Relaxed surfaces of Ni5TaTe2 (I4/mmm)

Miller indices refer to the conventional cell with roughly a = 3.7 Å, c = 19.0 Å. A slab's termination, or an adsorbate's site, needn't be the most stable one. Unless it was free, the lattice is the bulk crystal's, which may come from another functional.

A (001) slab (10 Ni, 2 Ta and 4 Te atoms), relaxed in r2SCAN+D4:
16
Lattice="3.7325 0 0 0 3.7325 0 0 0 31.1142" pbc="T T F"
Te 0 0 7.439
Ni 1.866 0 9.111
Ni 0 1.866 9.111
Ni 0 0 10.824
Ta 1.866 1.866 10.824
Ni 1.866 0 12.534
Ni 0 1.866 12.534
Te 0 0 14.208
Te 1.866 1.866 16.907
Ni 1.866 0 18.58
Ni 0 1.866 18.58
Ta 0 0 20.29
Ni 1.866 1.866 20.291
Ni 1.866 0 22.003
Ni 0 1.866 22.003
Te 1.866 1.866 23.676
